Relaxed structures from a DFT study of these cases:
- an O vacancy with added NH near the interface of amorphous HfO2 on amorphous In2O3
- an O vacancy near the interface of amorphous HfO2 on amorphous In2O3

They can include metastable forms and reference structures, such as a clean host or a free molecule. Learned potentials proposed many of the starting structures, and made any amorphous part.

A periodic cell (HHf40In52NO157, charge +2), relaxed in r2SCAN:
251
Lattice="11 0 0 0 11 0 0 0 26.2338" pbc="T T T"
O 10.871 9.477 0.034
Hf 7.687 8.139 0.237
Hf 5.521 5.505 0.312
O 9.486 7.121 0.265
O 5.821 9.472 0.261
O 10.951 4.558 0.456
O 3.826 6.472 0.505
In 9.804 0.22 0.631
O 1.056 0.824 0.569
O 7.72 0.859 0.734
In 1.749 5.701 0.71
O 2.707 3.689 0.98
O 2.787 9.703 1.126
In 5.725 0.348 1.397
In 0.762 2.875 1.384
In 4.288 8.296 1.424
O 3.783 1.29 1.591
O 6.455 7.195 1.639
O 8.663 9.329 1.677
O 9.903 1.967 1.882
In 10.72 8.361 1.936
In 7.941 2.87 2.042
O 5.555 4.623 2.082
O 1.527 7.327 2.124
In 2.139 0.166 2.473
O 6.111 2.031 2.632
In 4.194 3.077 2.701
O 1.054 4.817 2.885
O 8.249 4.726 3.032
O 0.201 10.217 3.096
O 5.63 10.172 3.228
O 1.385 1.977 3.274
In 7.485 9.178 3.349
In 6.484 5.94 3.44
O 4.258 7.499 3.4
In 10.158 5.334 3.586
O 10.034 7.45 3.741
In 2.367 6.466 3.825
In 10.303 1.413 3.905
O 8.269 1.991 4.081
O 3.518 4.512 4.182
O 7.169 7.564 4.505
O 2.702 10.561 4.498
In 6.364 0.952 4.555
O 4.365 1.992 4.641
O 10.452 3.428 4.718
In 1.591 3.616 4.653
In 4.256 9.046 4.848
O 7.926 10.433 4.931
In 0.825 9.6 5.058
O 2.263 8.058 5.322
O 6.429 5.002 5.394
In 8.318 3.59 5.48
O 1.311 5.588 5.584
In 8.982 7.517 5.64
O 10.749 0.483 5.698
O 9.257 5.486 5.674
In 4.82 3.703 5.808
In 3.233 0.867 6.121
O 5.135 10.679 6.146
O 6.716 2.395 6.203
O 1.866 2.567 6.446
O 10.396 8.886 6.474
O 4.657 7.891 6.618
In 9.037 10.552 6.647
In 10.793 4.941 7.01
In 2.663 6.724 7.015
In 6.056 6.317 7.111
O 7.614 7.878 7.188
O 4.212 5.174 7.25
O 9.684 3.092 7.409
In 0.366 1.58 7.531
O 4.247 2.302 7.46
O 1.92 10.865 7.585
In 6.046 1.335 7.837
In 5.792 9.307 7.822
O 7.461 10.753 8.052
O 1.596 5.022 8.153
O 10.146 6.49 8.281
O 10.184 0.078 8.396
In 2.981 3.582 8.493
O 7.322 5.132 8.568
O 1.776 7.693 8.634
In 0.412 9.239 8.574
O 4.776 10.902 8.984
In 8.324 7.138 9.064
O 5.943 7.615 9.073
In 8.729 3.471 9.302
O 1.559 2.127 9.371
In 2.719 0.281 9.552
O 6.684 2.353 9.57
In 0.719 6.072 9.722
O 9.614 8.831 9.705
O 10.453 4.378 9.963
In 8.712 10.796 9.966
In 6.064 4.447 10.128
O 4.074 4.084 10.167
O 1.387 9.97 10.467
O 9.394 1.802 10.621
In 5.685 0.777 10.807
O 6.822 10.011 10.811
In 0.398 2.91 11.053
In 5.777 7.97 11.087
O 7.945 7.258 11.159
O 3.696 0.936 11.312
O 7.849 4.242 11.271
O 1.659 4.739 11.508
O 0.495 7.159 11.485
O 3.668 7.439 11.522
O 5.735 5.838 11.71
In 9.703 8.259 11.814
In 3.65 5.319 11.878
In 2.022 8.614 11.907
O 9.152 10.317 12.06
In 8.341 2.589 12.388
O 6.762 1.221 12.508
O 1.05 1.658 12.744
In 7.662 5.811 12.748
In 3.154 2.055 12.932
O 10.25 3.687 12.857
In 0.218 5.536 12.967
O 4.456 3.587 13.096
O 5.958 8.71 13.054
In 7.307 10.286 13.16
In 10.627 0.043 13.291
O 0.225 9.056 13.349
O 9.459 6.788 13.403
O 3.185 9.054 13.646
O 9.333 1.604 14.021
O 3.866 5.905 14.078
O 7.264 3.69 14.17
O 1.51 4.11 14.265
Hf 4.666 7.809 14.31
O 6.429 6.244 14.466
O 3.769 0.921 14.567
Hf 0.174 2.716 14.599
Hf 5.325 4.368 14.743
O 8.665 9.317 14.706
O 0.713 6.537 14.791
In 2.319 10.377 14.919
O 6.994 0.442 15.103
O 0.613 0.591 15.134
Hf 10.376 8.082 15.169
Hf 2.369 5.623 15.507
Hf 8.052 2.344 15.566
O 9.714 3.703 15.683
O 5.758 8.454 15.796
O 1.128 8.945 15.842
O 3.554 3.902 15.932
Hf 5.185 0.794 16.014
O 5.901 2.675 16.154
O 9.043 6.579 16.196
O 3.26 7.369 16.177
Hf 6.985 6.962 16.433
Hf 8.151 10.181 16.525
O 9.222 0.931 16.608
O 0.936 2.511 16.588
O 5.625 5.381 16.666
N 3.645 10.185 16.719
O 9.938 9.249 16.942
H 4.473 9.638 16.99
Hf 9.317 4.859 17.294
Hf 0.149 0.813 17.425
O 7.98 3.32 17.444
O 1.745 5.158 17.381
O 3.65 0.452 17.471
Hf 2.168 8.473 17.485
O 6.314 10.88 17.461
Hf 2.502 3.308 17.608
O 7.524 8.499 17.619
Hf 6.164 4.017 17.976
O 0.556 7.403 18.109
O 7.544 5.699 18.219
O 1.177 10.255 18.22
O 4.387 3.1 18.489
O 10.588 4.473 18.743
O 8.542 10.359 18.828
O 1.644 1.692 18.855
Hf 10.081 8.719 18.96
O 10.173 1.537 19.07
Hf 6.573 9.732 19.111
O 3.115 9.037 19.28
Hf 1.147 5.857 19.407
O 5.785 7.924 19.428
Hf 2.859 0.092 19.532
O 3.074 6.367 19.498
O 2.13 3.946 19.615
O 8.974 7.33 19.838
O 4.949 10.745 19.915
O 5.999 4.497 19.993
Hf 0.255 2.947 20.136
Hf 7.095 6.456 20.2
Hf 8.961 0.601 20.473
Hf 4.082 3.581 20.5
O 10.451 9.976 20.466
O 7.209 1.8 20.596
O 0.411 7.508 20.606
Hf 3.993 7.664 20.561
O 3.603 1.652 20.861
O 7.202 10.246 21.049
O 0.249 4.939 21.155
O 8.39 5.152 21.208
O 9.597 2.505 21.329
O 1.9 10.717 21.294
O 5.468 6.644 21.518
Hf 5.644 0.752 21.574
Hf 7.453 3.488 21.828
O 3.203 4.684 21.916
Hf 9.83 6.564 21.855
Hf 0.833 9.083 21.852
O 1.096 2.485 21.978
O 7.796 7.589 21.991
O 5.379 2.841 22.102
O 2.742 8.024 22.096
O 9.259 0.176 22.442
O 9.98 8.531 22.699
O 4.246 10.899 22.74
Hf 2.49 1.079 22.862
Hf 8.028 9.57 22.911
Hf 1.3 4.474 22.998
O 6.457 4.779 23.165
O 0.607 6.481 23.17
Hf 10.233 1.804 23.307
Hf 6.503 6.792 23.398
O 6.757 0.319 23.504
O 8.203 2.774 23.497
Hf 4.427 4.415 23.582
O 6.151 8.828 23.633
O 0.806 0.599 23.826
O 3.016 2.824 23.811
O 9.158 6.268 23.88
O 1.141 9.018 23.905
O 10.752 3.687 24.001
O 4.576 6.439 23.991
Hf 2.619 7.299 24.085
O 2.511 5.222 24.432
Hf 5.024 10.294 24.557
Hf 10.446 7.859 24.731
O 8.556 9.022 24.829
O 3.144 0.447 24.877
O 9.37 1.159 25.042
O 3.512 8.918 24.956
Hf 7.433 1.791 25.118
In 9.393 4.772 25.358
O 6.883 6.546 25.428
O 4.99 3.893 25.475
O 5.492 1.13 25.583
O 1.221 7.259 25.626
Hf 1.777 10.134 25.595
In 3.576 2.267 25.878
O 7.842 3.587 26.184

A periodic cell (HHf40In52NO157, charge +3, net moment 1 μB), relaxed in r2SCAN:
251
Lattice="11 0 0 0 11 0 0 0 26.2338" pbc="T T T"
O 10.861 9.476 0.049
Hf 7.688 8.15 0.228
O 9.496 7.15 0.302
O 5.833 9.479 0.262
Hf 5.572 5.471 0.352
O 10.963 4.544 0.476
In 1.827 5.62 0.536
In 9.767 0.202 0.614
O 1.064 0.779 0.57
O 3.876 6.438 0.579
O 7.706 0.878 0.722
O 2.694 3.641 0.994
O 2.718 9.558 1.221
In 0.742 2.8 1.293
In 5.741 0.341 1.401
In 4.379 8.29 1.438
O 3.78 1.238 1.596
O 6.474 7.21 1.675
O 8.635 9.362 1.683
O 9.889 1.943 1.869
In 10.644 8.368 1.935
In 7.932 2.883 2.049
O 5.572 4.596 2.126
O 1.458 7.193 2.125
In 2.134 0.151 2.488
O 6.113 2.009 2.647
In 4.188 3.041 2.706
O 1.085 5.057 2.88
O 8.254 4.761 2.993
O 0.21 10.193 3.092
O 1.388 2.031 3.229
O 5.61 10.138 3.217
O 4.262 7.503 3.423
In 7.471 9.156 3.362
In 6.498 5.934 3.469
In 10.132 5.372 3.595
O 10.014 7.484 3.759
In 10.301 1.435 3.893
In 2.455 6.457 3.899
O 8.275 2.035 4.097
O 3.51 4.49 4.182
O 7.167 7.56 4.546
O 2.68 10.566 4.508
In 6.359 0.95 4.563
O 4.35 1.984 4.643
O 10.485 3.471 4.63
In 1.597 3.624 4.668
In 4.254 9.063 4.868
O 7.923 10.454 4.905
In 0.807 9.597 5.069
O 2.251 8.059 5.339
O 6.436 4.99 5.413
In 8.315 3.59 5.526
O 1.334 5.572 5.619
O 10.731 0.489 5.68
O 9.274 5.478 5.688
In 8.968 7.507 5.687
In 4.824 3.688 5.818
In 3.219 0.858 6.136
O 5.124 10.676 6.146
O 6.702 2.381 6.212
O 1.836 2.557 6.452
O 10.374 8.89 6.484
O 4.641 7.887 6.622
In 9.015 10.566 6.637
In 10.805 4.928 7.044
In 6.03 6.303 7.139
In 2.667 6.731 7.063
O 7.593 7.847 7.242
O 4.202 5.157 7.252
O 9.665 3.077 7.372
In 0.351 1.548 7.541
O 4.23 2.296 7.453
O 1.889 10.847 7.58
In 6.019 1.311 7.837
In 5.769 9.285 7.873
O 7.433 10.735 8.025
O 1.605 5.024 8.179
O 10.175 6.508 8.28
O 10.151 0.057 8.398
In 2.958 3.554 8.496
O 7.322 5.099 8.568
In 0.369 9.197 8.584
O 1.787 7.688 8.694
O 4.72 10.896 8.962
In 8.341 7.077 9.076
O 5.816 7.548 9.074
In 8.702 3.403 9.301
O 1.536 2.102 9.377
In 2.678 0.256 9.561
O 6.669 2.313 9.571
O 9.586 8.804 9.73
In 0.711 6.037 9.757
O 10.443 4.32 9.895
In 8.666 10.756 9.974
In 6.046 4.411 10.117
O 4.056 4.032 10.171
O 1.335 9.951 10.468
O 9.37 1.752 10.64
O 6.768 9.94 10.675
In 5.652 0.701 10.802
In 0.37 2.888 11.066
O 7.921 7.189 11.147
In 5.809 7.936 11.08
O 3.667 0.854 11.336
O 7.828 4.195 11.265
O 1.62 4.734 11.492
O 0.443 7.139 11.503
O 5.697 5.8 11.689
In 9.635 8.237 11.839
In 3.629 5.21 11.909
O 3.663 7.412 11.864
In 1.938 8.606 11.913
O 9.024 10.274 12.101
In 8.282 2.541 12.398
O 6.711 1.153 12.502
O 1.032 1.617 12.752
O 10.227 3.659 12.84
In 7.63 5.742 12.755
In 3.158 1.957 12.976
In 0.19 5.513 12.997
O 5.888 8.713 13.019
O 4.451 3.499 13.115
In 10.549 0.042 13.256
O 0.144 9.052 13.349
In 7.223 10.281 13.311
O 9.417 6.757 13.411
O 3.06 9.153 13.641
O 9.275 1.587 14.024
O 3.814 5.801 14.063
Hf 4.429 7.753 14.079
O 7.24 3.659 14.163
O 1.48 4.079 14.258
O 6.399 6.225 14.434
Hf 0.13 2.693 14.606
O 3.709 0.874 14.681
Hf 5.303 4.327 14.779
O 0.675 6.496 14.83
O 8.583 9.264 14.766
In 2.192 10.431 14.954
O 0.498 0.595 15.139
O 6.942 0.455 15.193
Hf 10.334 8.049 15.169
Hf 2.335 5.525 15.542
Hf 7.995 2.323 15.598
O 5.699 8.444 15.588
O 9.697 3.695 15.673
O 1.077 8.932 15.824
O 3.55 3.85 15.936
O 3.256 7.342 16.044
O 5.922 2.734 16.225
O 9.037 6.544 16.172
Hf 5.04 0.853 16.261
H 5.255 8.907 16.314
Hf 7.027 6.922 16.356
O 9.208 0.935 16.631
O 0.931 2.519 16.599
N 3.766 10.004 16.587
Hf 8.139 10.198 16.571
O 5.652 5.416 16.657
O 9.871 9.13 16.982
Hf 9.349 4.84 17.296
O 1.799 5.131 17.43
Hf 2.22 8.477 17.393
Hf 0.117 0.891 17.471
O 8.02 3.327 17.479
O 7.287 8.531 17.501
O 3.619 1.214 17.645
O 6.31 10.955 17.553
Hf 2.572 3.184 17.683
Hf 6.232 4.104 18.015
O 0.645 7.422 18.135
O 1.27 10.326 18.087
O 7.582 5.752 18.207
O 4.419 3.468 18.563
O 10.598 4.515 18.773
O 8.538 10.291 18.841
O 1.484 1.72 18.964
Hf 10.163 8.713 19
O 10.055 1.611 19.069
Hf 6.551 9.733 19.138
O 3.174 9.06 19.163
Hf 2.891 0.16 19.41
Hf 1.211 5.855 19.411
O 5.81 7.923 19.467
O 3.14 6.341 19.596
O 2.128 3.932 19.667
O 8.979 7.386 19.837
O 4.933 10.741 19.934
O 6.135 4.536 20.084
Hf 0.211 2.987 20.152
Hf 7.124 6.48 20.239
O 10.509 10.054 20.447
Hf 8.928 0.613 20.466
Hf 4.095 3.695 20.544
O 7.193 1.833 20.607
O 0.434 7.571 20.623
Hf 4.014 7.733 20.562
O 3.658 1.731 20.79
O 7.186 10.272 21.064
O 0.272 4.987 21.186
O 1.977 10.757 21.23
O 8.448 5.195 21.254
O 9.569 2.53 21.358
O 5.459 6.684 21.543
Hf 5.617 0.81 21.552
Hf 7.463 3.535 21.825
Hf 9.873 6.603 21.875
Hf 0.857 9.172 21.857
O 1.087 2.526 21.994
O 3.192 4.744 22.001
O 7.808 7.606 22.026
O 5.371 2.891 22.148
O 2.758 8.101 22.095
O 9.24 0.196 22.432
O 9.999 8.573 22.71
Hf 2.467 1.099 22.833
O 4.249 10.961 22.752
Hf 8.026 9.595 22.92
Hf 1.306 4.483 23.023
O 6.466 4.813 23.195
O 0.651 6.508 23.2
Hf 10.221 1.823 23.296
Hf 6.468 6.825 23.406
O 6.763 0.342 23.534
O 8.196 2.817 23.52
Hf 4.447 4.408 23.624
O 6.143 8.856 23.642
O 0.779 0.576 23.73
O 3.011 2.826 23.833
O 9.223 6.292 23.919
O 1.159 9.033 23.916
O 10.762 3.689 24.034
O 4.55 6.441 24.001
Hf 2.622 7.317 24.056
O 2.479 5.23 24.532
Hf 5.014 10.321 24.546
Hf 10.46 7.878 24.737
O 8.564 9.039 24.84
O 3.1 0.414 24.892
O 9.367 1.181 25.044
O 3.534 8.904 24.98
Hf 7.421 1.799 25.101
In 9.39 4.757 25.361
O 6.877 6.565 25.442
O 4.981 3.888 25.517
O 5.471 1.138 25.59
Hf 1.802 10.055 25.644
O 1.264 7.333 25.663
In 3.57 2.23 25.877
O 7.813 3.622 26.204

A periodic cell (HHf40In52NO157, charge +3, net moment 1 μB), relaxed in r2SCAN:
251
Lattice="11 0 0 0 11 0 0 0 26.2338" pbc="T T T"
O 10.875 9.463 0.022
Hf 7.711 8.123 0.203
Hf 5.63 5.417 0.338
O 9.519 7.145 0.305
O 5.839 9.458 0.279
O 10.976 4.53 0.453
In 1.857 5.587 0.452
In 9.785 0.187 0.627
O 1.062 0.764 0.573
O 3.921 6.373 0.566
O 7.712 0.878 0.743
O 2.702 3.616 0.988
O 2.712 9.531 1.197
In 0.744 2.791 1.29
In 5.737 0.323 1.408
In 4.365 8.25 1.371
O 3.778 1.216 1.599
O 6.512 7.163 1.652
O 8.639 9.357 1.667
O 9.892 1.94 1.89
In 10.655 8.332 1.889
In 7.925 2.855 2.06
O 5.609 4.55 2.122
O 1.455 7.116 2.072
In 2.125 0.12 2.468
O 6.112 1.978 2.675
In 4.199 3.017 2.697
O 1.072 4.994 2.885
O 8.243 4.694 3.119
O 0.211 10.145 3.065
O 1.374 2.002 3.232
In 7.46 9.164 3.329
O 5.602 10.149 3.253
O 4.281 7.492 3.387
In 6.463 5.931 3.457
In 10.144 5.359 3.609
O 10.022 7.468 3.736
In 2.473 6.429 3.835
In 10.304 1.438 3.917
O 8.274 1.993 4.123
O 3.527 4.487 4.159
O 7.132 7.567 4.511
O 2.658 10.553 4.516
In 6.347 0.932 4.594
In 1.619 3.602 4.634
O 4.333 1.979 4.658
O 10.489 3.468 4.7
In 4.252 9.059 4.843
O 7.889 10.402 4.94
In 0.777 9.55 5.036
O 2.256 8.034 5.268
O 6.416 5 5.416
In 8.27 3.621 5.469
O 1.337 5.561 5.585
In 8.926 7.519 5.622
O 10.709 0.437 5.681
O 9.279 5.499 5.72
In 4.814 3.681 5.824
In 3.188 0.852 6.143
O 6.687 2.385 6.233
O 5.087 10.675 6.184
O 1.809 2.544 6.424
O 10.363 8.841 6.494
O 4.616 7.899 6.641
In 8.982 10.518 6.662
In 10.83 4.846 6.973
In 2.651 6.722 6.989
In 6.017 6.318 7.138
O 4.183 5.171 7.23
O 7.611 7.819 7.216
O 9.645 3.079 7.395
In 0.316 1.553 7.517
O 4.199 2.301 7.469
O 1.866 10.882 7.632
In 5.994 1.334 7.882
In 5.685 9.315 7.91
O 1.583 4.996 8.142
O 7.388 10.724 8.073
O 10.098 0.082 8.397
In 2.984 3.584 8.535
O 10.053 6.201 8.499
O 1.642 7.67 8.539
O 7.254 5.126 8.587
In 0.385 9.305 8.584
O 4.688 10.934 9.032
In 8.195 7.129 9.138
O 5.923 7.625 9.134
O 1.475 2.168 9.347
In 8.642 3.462 9.274
In 2.654 0.349 9.623
O 6.623 2.352 9.608
O 9.548 8.8 9.658
In 0.877 6.048 9.764
O 10.37 4.458 9.924
In 8.593 10.766 9.981
O 4.033 4.194 10.179
In 6.021 4.47 10.19
O 1.324 9.984 10.448
O 9.348 1.811 10.582
O 6.674 9.996 10.842
In 5.573 0.795 10.893
In 0.33 2.867 11.032
O 7.836 4.262 11.248
O 7.886 7.28 11.225
In 5.694 7.999 11.2
O 3.596 1.139 11.344
O 3.563 7.429 11.315
O 1.654 4.716 11.439
O 0.455 7.14 11.443
O 5.725 5.884 11.763
In 9.666 8.244 11.771
In 1.962 8.605 11.871
In 3.654 5.384 11.967
O 9.011 10.273 12.068
In 8.28 2.592 12.372
O 6.722 1.21 12.535
O 0.965 1.595 12.685
O 10.239 3.663 12.768
In 7.648 5.792 12.794
In 0.224 5.47 12.89
In 3.033 2.243 13.045
O 4.475 3.683 13.123
In 10.54 0.028 13.22
O 5.843 8.741 13.23
O 0.152 9.034 13.242
In 7.224 10.303 13.292
O 9.494 6.76 13.38
O 3.033 9.093 13.575
O 9.275 1.596 13.96
O 7.264 3.705 14.093
O 3.926 6.049 14.128
O 1.617 3.914 14.157
O 3.601 1.028 14.632
Hf 0.142 2.64 14.596
O 6.651 6.218 14.601
O 0.803 6.424 14.639
Hf 4.465 8.062 14.592
Hf 5.385 4.415 14.802
O 8.742 9.259 14.853
In 2.179 10.435 14.925
Hf 10.418 7.941 14.992
O 0.463 0.55 15.077
O 6.973 0.445 15.19
Hf 7.969 2.337 15.531
Hf 2.397 5.501 15.517
O 9.735 3.719 15.579
O 1.06 8.809 15.739
O 3.602 3.899 15.927
N 3.983 9.792 15.905
O 5.98 8.352 16.013
Hf 4.952 0.737 16.148
O 5.942 2.718 16.171
O 9.297 6.544 16.24
O 3.272 7.209 16.276
Hf 7.248 6.859 16.5
O 9.188 1.056 16.573
O 0.938 2.449 16.557
H 5.824 9.13 16.592
Hf 8.231 10.273 16.586
O 5.739 5.42 16.718
O 10.175 9.8 17.191
Hf 9.467 4.748 17.273
Hf 0.105 0.762 17.443
O 8.065 3.309 17.414
O 1.687 5.076 17.359
Hf 2.215 8.513 17.373
O 6.168 10.55 17.385
O 3.746 1.246 17.638
Hf 2.58 3.14 17.646
O 7.957 8.45 17.692
O 1.682 10.481 17.757
Hf 6.27 4.048 17.997
O 0.621 7.504 18.146
O 7.714 5.669 18.231
O 4.417 3.526 18.537
O 10.613 4.449 18.817
O 8.356 10.539 18.838
O 1.517 1.677 18.941
Hf 9.975 8.648 18.872
O 10.105 1.557 19.079
O 3.21 9.05 19.138
Hf 6.557 9.697 19.159
Hf 2.966 0.17 19.335
O 5.882 7.835 19.33
Hf 1.204 5.83 19.387
O 2.14 3.903 19.631
O 3.135 6.294 19.56
O 9.027 7.253 19.94
O 4.986 10.751 19.904
Hf 0.255 2.928 20.146
O 6.171 4.487 20.081
Hf 7.159 6.415 20.244
O 10.483 9.94 20.283
Hf 8.93 0.634 20.464
Hf 4.111 3.681 20.514
Hf 4.031 7.693 20.484
O 7.205 1.818 20.626
O 0.488 7.459 20.64
O 3.698 1.719 20.77
O 7.168 10.232 21.106
O 0.305 4.926 21.191
O 1.958 10.745 21.18
O 8.462 5.141 21.297
O 9.589 2.504 21.372
O 5.482 6.695 21.496
Hf 5.63 0.795 21.558
Hf 0.865 9.117 21.754
Hf 7.474 3.506 21.852
Hf 9.908 6.546 21.855
O 1.109 2.471 21.994
O 3.209 4.716 21.985
O 7.813 7.578 22.044
O 2.795 8.078 22.027
O 5.385 2.868 22.166
O 9.311 0.132 22.41
O 10.027 8.53 22.667
O 4.264 10.922 22.74
Hf 2.471 1.048 22.813
Hf 8.058 9.555 22.905
Hf 1.332 4.436 23.009
O 6.469 4.802 23.195
O 0.692 6.466 23.2
Hf 10.242 1.78 23.304
Hf 6.451 6.818 23.386
O 6.788 0.34 23.547
O 8.228 2.817 23.557
Hf 4.458 4.372 23.608
O 6.173 8.842 23.673
O 0.812 0.569 23.791
O 3.019 2.79 23.816
O 1.184 9.018 23.841
O 9.274 6.261 23.931
O 4.54 6.422 23.948
O 10.797 3.64 24.035
Hf 2.632 7.3 23.99
O 2.5 5.202 24.525
Hf 5.029 10.303 24.543
Hf 10.486 7.851 24.701
O 8.602 9.009 24.824
O 3.127 0.384 24.89
O 9.368 1.144 25.05
O 3.547 8.874 24.958
Hf 7.427 1.768 25.106
In 9.402 4.699 25.327
O 6.889 6.546 25.416
O 4.993 3.853 25.505
O 5.48 1.113 25.603
O 1.301 7.346 25.633
Hf 1.8 10.026 25.591
In 3.569 2.204 25.865
O 7.803 3.627 26.229

A periodic cell (HHf40In52NO157, charge +4), relaxed in r2SCAN:
251
Lattice="11 0 0 0 11 0 0 0 26.2338" pbc="T T T"
O 10.849 9.477 0.048
Hf 5.51 5.511 0.333
O 9.461 7.111 0.266
Hf 7.664 8.148 0.252
O 5.809 9.475 0.261
O 10.94 4.565 0.488
O 3.814 6.482 0.511
In 9.781 0.223 0.645
O 1.044 0.821 0.583
O 7.704 0.869 0.747
In 1.745 5.701 0.727
O 2.697 3.694 0.994
O 2.764 9.693 1.149
In 5.716 0.35 1.409
In 0.754 2.867 1.379
In 4.286 8.302 1.441
O 3.775 1.29 1.6
O 6.441 7.198 1.653
O 8.65 9.331 1.686
O 9.895 1.971 1.889
In 10.705 8.376 1.955
In 7.932 2.869 2.059
O 5.544 4.625 2.098
O 1.511 7.331 2.145
In 2.135 0.171 2.491
O 6.102 2.031 2.648
In 4.187 3.074 2.718
O 1.058 4.851 2.908
O 8.229 4.712 3.085
O 0.192 10.226 3.107
O 5.617 10.162 3.231
O 1.381 1.991 3.277
O 4.252 7.491 3.413
In 7.475 9.175 3.362
In 6.455 5.948 3.459
In 10.147 5.343 3.592
O 10.022 7.457 3.752
In 10.305 1.42 3.913
In 2.369 6.469 3.851
O 8.271 1.982 4.09
O 3.518 4.508 4.199
O 7.157 7.566 4.524
O 2.697 10.558 4.506
In 6.359 0.95 4.561
O 4.359 1.985 4.653
O 10.455 3.441 4.731
In 1.594 3.618 4.664
In 4.25 9.044 4.856
O 7.91 10.427 4.946
In 0.819 9.598 5.062
O 2.254 8.061 5.346
In 8.294 3.611 5.449
O 6.412 5.004 5.407
O 1.329 5.586 5.609
O 10.753 0.485 5.705
O 9.25 5.491 5.688
In 8.971 7.52 5.651
In 4.813 3.695 5.823
In 3.23 0.862 6.125
O 6.715 2.401 6.205
O 5.133 10.673 6.157
O 1.87 2.57 6.462
O 10.39 8.887 6.487
O 4.648 7.878 6.619
In 9.038 10.565 6.644
In 10.8 4.925 6.996
In 2.665 6.723 7.04
In 6.045 6.307 7.116
O 7.601 7.866 7.211
O 4.209 5.159 7.282
O 9.706 3.085 7.436
In 0.366 1.578 7.536
O 4.247 2.284 7.477
O 1.916 10.857 7.59
In 6.053 1.325 7.828
In 5.79 9.295 7.813
O 7.463 10.741 8.061
O 1.588 5.014 8.176
O 10.171 6.488 8.268
O 10.187 0.072 8.401
In 2.978 3.575 8.487
O 7.33 5.125 8.576
In 0.415 9.227 8.552
O 1.805 7.692 8.694
In 8.349 7.104 9.048
O 4.783 10.893 8.99
O 5.883 7.599 9.072
In 8.738 3.455 9.307
O 1.56 2.124 9.393
In 2.725 0.285 9.538
O 6.706 2.334 9.571
In 0.705 6.067 9.727
O 9.622 8.81 9.703
In 8.718 10.781 9.947
O 10.421 4.404 10.023
In 6.066 4.426 10.112
O 4.082 4.019 10.187
O 1.373 9.985 10.459
O 9.41 1.782 10.66
In 5.692 0.757 10.789
O 6.836 9.99 10.823
In 0.398 2.92 11.057
O 7.96 7.217 11.147
In 5.841 7.946 11.068
O 3.703 0.838 11.339
O 7.837 4.228 11.282
O 1.657 4.744 11.517
O 0.511 7.172 11.507
O 5.727 5.809 11.713
O 3.732 7.427 11.819
In 9.707 8.242 11.795
In 2.029 8.624 11.842
In 3.656 5.233 11.887
O 9.149 10.275 12.05
In 8.316 2.58 12.39
O 6.735 1.202 12.518
O 1.057 1.668 12.766
In 7.667 5.79 12.754
In 3.173 1.97 12.934
O 10.247 3.696 12.882
In 0.227 5.541 12.979
O 5.989 8.661 13.044
O 4.447 3.513 13.136
In 7.309 10.259 13.13
In 10.588 0.103 13.222
O 9.468 6.814 13.412
O 0.288 9.149 13.41
O 3.163 9.141 13.604
O 9.309 1.618 14.021
O 3.839 5.84 14.069
Hf 4.527 7.761 14.072
O 7.263 3.7 14.194
O 1.48 4.154 14.308
O 6.412 6.256 14.458
O 3.647 0.842 14.646
Hf 0.163 2.734 14.607
O 8.635 9.275 14.721
Hf 5.315 4.352 14.759
O 0.736 6.595 14.783
In 2.108 10.353 14.791
O 7.029 0.416 15.069
O 0.513 0.615 15.147
Hf 10.367 8.086 15.165
Hf 2.359 5.638 15.526
Hf 8.052 2.344 15.578
O 5.67 8.549 15.635
O 9.706 3.681 15.717
Hf 5.244 0.724 15.916
O 1.131 8.982 15.93
O 3.549 3.927 15.965
O 5.883 2.63 16.14
O 3.295 7.422 16.129
O 9.039 6.531 16.181
Hf 7.041 6.898 16.388
H 5.144 8.697 16.429
Hf 8.164 10.167 16.538
O 9.215 0.919 16.633
O 0.963 2.514 16.596
O 5.636 5.369 16.654
N 3.689 10.34 16.809
O 9.88 9.135 16.962
Hf 9.303 4.829 17.331
Hf 0.154 0.843 17.447
O 1.726 5.196 17.392
O 6.27 10.881 17.429
O 3.632 0.401 17.502
O 7.959 3.297 17.468
Hf 2.21 8.469 17.536
O 7.317 8.505 17.511
Hf 2.493 3.353 17.635
Hf 6.141 3.999 17.985
O 0.594 7.428 18.135
O 7.534 5.703 18.187
O 1.189 10.267 18.235
O 4.368 3.095 18.51
O 10.586 4.478 18.764
O 8.512 10.312 18.816
O 1.669 1.699 18.856
Hf 10.115 8.714 19.005
O 10.178 1.542 19.087
Hf 6.524 9.759 19.123
O 3.165 9.09 19.288
Hf 1.133 5.871 19.436
O 3.046 6.439 19.459
O 5.766 7.963 19.471
O 2.12 3.974 19.634
Hf 2.799 0.117 19.65
O 8.925 7.364 19.788
O 4.933 10.85 19.876
O 5.984 4.514 19.979
Hf 0.238 2.965 20.18
Hf 7.077 6.469 20.204
Hf 8.939 0.604 20.478
Hf 4.072 3.591 20.526
O 10.443 9.999 20.489
O 7.199 1.812 20.599
O 0.363 7.52 20.617
Hf 3.978 7.668 20.599
O 3.549 1.678 20.918
O 7.169 10.26 21.046
O 0.231 4.945 21.177
O 8.38 5.162 21.19
O 9.577 2.515 21.337
O 1.859 10.72 21.351
O 5.447 6.637 21.517
Hf 5.634 0.777 21.603
Hf 7.45 3.498 21.837
O 3.189 4.706 21.922
Hf 9.8 6.561 21.893
Hf 0.794 9.078 21.9
O 1.075 2.496 22.004
O 7.779 7.588 21.986
O 5.373 2.852 22.102
O 2.704 8.03 22.105
O 9.23 0.19 22.441
O 9.949 8.537 22.719
O 4.223 10.901 22.74
Hf 2.474 1.099 22.913
Hf 8.001 9.583 22.924
Hf 1.282 4.483 23.029
O 6.442 4.793 23.159
O 0.581 6.494 23.185
Hf 10.207 1.813 23.331
Hf 6.493 6.801 23.415
O 6.733 0.331 23.499
O 8.184 2.78 23.506
Hf 4.414 4.437 23.599
O 6.126 8.837 23.62
O 3 2.847 23.83
O 0.781 0.612 23.856
O 9.128 6.268 23.886
O 1.118 9.026 23.934
O 10.73 3.701 24.022
O 4.56 6.457 23.988
Hf 2.602 7.312 24.113
O 2.499 5.237 24.449
Hf 5.007 10.299 24.566
Hf 10.423 7.868 24.758
O 8.527 9.026 24.836
O 3.131 0.459 24.894
O 3.493 8.932 24.968
O 9.344 1.161 25.054
Hf 7.415 1.815 25.141
In 9.38 4.798 25.398
O 6.862 6.556 25.438
O 4.988 3.904 25.48
O 5.481 1.135 25.589
O 1.201 7.258 25.645
Hf 1.758 10.147 25.623
In 3.58 2.279 25.897
O 7.83 3.601 26.204
